Relaxed surfaces of MnGeNiLi (F-43m)

Miller indices refer to the conventional cell with roughly a = 5.8 Å. A slab's termination, or an adsorbate's site, needn't be the most stable one. Unless it was free, the lattice is the bulk crystal's, which may come from another functional.

A (111) slab (4 Ge, 4 Li, 4 Mn and 4 Ni atoms, net moment 17.2 μB), relaxed in r2SCAN with the first 6 atoms held:
16
Lattice="4.1114 0 0 -2.0557 3.5606 0 0 0 26.8687" pbc="T T F"
Ge 2.056 1.187 11.336
Ni 0 0 12.175
Mn 0 2.374 13.015
Li 2.056 1.187 13.854
Ge 0 0 14.693
Ni 0 2.374 15.532
Li 0 0 6.932
Ge 0 2.374 8.126
Ni 2.056 1.187 8.756
Mn 0 0 9.583
Li 0 2.374 10.562
Mn 2.056 1.187 16.337
Li 0 0 17.214
Ge 0 2.374 18.302
Ni 2.056 1.187 18.773
Mn 0 0 19.713

A (110) slab (5 Ge, 5 Li, 5 Mn and 5 Ni atoms, net moment 20.5 μB), relaxed in r2SCAN:
20
Lattice="4.1114 0 0 0 5.8145 0 0 0 22.5029" pbc="T T F"
Li 2.056 4.002 6.059
Ge 0 2.889 7.165
Mn 0 5.783 7.174
Ni 2.056 1.483 7.295
Mn 2.056 3.06 9.093
Ge 2.056 5.797 9.141
Li 0 1.507 9.222
Ni 0 4.432 9.282
Mn 0 0.086 11.251
Ni 2.056 1.527 11.251
Ge 0 2.948 11.251
Li 2.056 4.401 11.251
Ni 0 4.432 13.221
Li 0 1.507 13.281
Mn 2.056 3.06 13.41
Ge 2.056 5.797 13.362
Ni 2.056 1.483 15.208
Ge 0 2.889 15.338
Mn 0 5.783 15.329
Li 2.056 4.002 16.444

A (331) slab (8 Ge, 8 Li, 8 Mn and 8 Ni atoms, net moment 32.8 μB), relaxed in r2SCAN with the first 12 atoms held:
32
Lattice="4.1114 0 0 2.0557 8.9607 0 0 0 24.6179" pbc="T T F"
Ni 2.056 8.017 10.475
Mn 4.111 6.603 10.808
Li 2.056 5.188 11.142
Ge 4.111 3.773 11.475
Ni 2.056 2.358 11.809
Mn 4.111 0.943 12.142
Li 4.111 8.489 12.476
Ge 2.056 7.074 12.809
Ni 4.111 5.659 13.143
Mn 2.056 4.245 13.476
Li 4.111 2.83 13.81
Ge 2.056 1.415 14.143
Li 2.056 4.263 6.976
Ge 4.111 2.662 7.616
Li 4.111 7.073 7.661
Ni 2.056 1.468 7.967
Mn 2.056 8.942 8.162
Ge 2.056 6.15 8.867
Ni 4.111 4.715 9.09
Mn 2.056 3.351 9.459
Li 4.111 1.845 9.911
Ge 2.056 0.348 10.083
Ni 4.111 0.016 14.378
Mn 4.111 7.702 14.863
Li 2.056 6.119 15.088
Ge 4.111 4.567 15.65
Ni 2.056 3.253 15.729
Mn 4.111 1.792 16.152
Ge 2.056 7.987 16.771
Ni 4.111 6.594 16.93
Mn 2.056 5.157 17.38
Li 2.056 0.394 17.626

A (210) slab (16 Ge, 16 Li, 16 Mn and 16 Ni atoms, net moment 65 μB), relaxed in r2SCAN:
64
Lattice="5.8145 0 0 0 13.0015 0 0 0 24.6812" pbc="T T F"
Li 1.802 10.688 6.742
Mn 0.076 0.069 7.226
Ge 2.862 12.971 7.265
Li 4.498 4.958 7.428
Ni 4.352 11.126 7.942
Li 1.695 6.907 7.995
Ni 1.449 4.341 8.091
Mn 2.999 2.449 8.242
Ge 5.74 2.604 8.426
Mn 0.016 9.119 8.458
Ge 2.946 9.134 8.47
Li 4.344 0.57 9.212
Ni 1.421 0.714 9.21
Ni 4.331 7.206 9.155
Ge 2.939 5.23 9.681
Mn 2.742 11.636 9.651
Ge 0.039 11.668 9.695
Mn 5.814 5.27 9.77
Li 1.495 3.227 10.313
Ni 4.309 3.252 10.39
Li 4.325 9.755 10.442
Ni 1.375 9.762 10.477
Mn 2.739 7.765 10.904
Ge 0.017 7.763 10.971
Ge 2.882 1.304 11.098
Mn 5.775 1.346 11.076
Li 4.302 5.899 11.711
Li 1.411 12.338 11.657
Ni 4.322 12.336 11.651
Ni 1.393 5.852 11.782
Mn 2.849 3.907 12.303
Ge 5.781 3.897 12.311
Ge 2.874 10.405 12.37
Mn 5.756 10.395 12.378
Ni 4.301 8.45 12.9
Ni 1.415 1.965 13.03
Li 4.319 1.963 13.024
Li 1.395 8.402 12.97
Mn 2.868 12.955 13.605
Ge 5.789 12.998 13.584
Ge 2.924 6.538 13.71
Mn 5.646 6.537 13.777
Li 1.418 4.547 14.24
Ni 4.282 4.54 14.204
Ni 1.402 11.05 14.292
Li 4.402 11.075 14.368
Mn 2.907 9.032 14.911
Ge 2.946 2.634 14.986
Mn 5.649 2.666 15.03
Ge 0.031 9.071 15
Ni 4.328 0.586 15.472
Li 1.437 0.731 15.469
Ni 1.424 7.096 15.526
Ge 0.038 5.168 16.212
Mn 2.923 5.183 16.224
Ge 2.832 11.698 16.255
Mn 0.092 11.853 16.439
Ni 4.357 9.96 16.59
Ni 1.445 3.175 16.74
Li 4.602 7.395 16.686
Li 1.591 9.343 17.253
Ge 5.769 1.331 17.416
Mn 2.983 1.231 17.456
Li 4.71 3.613 17.939
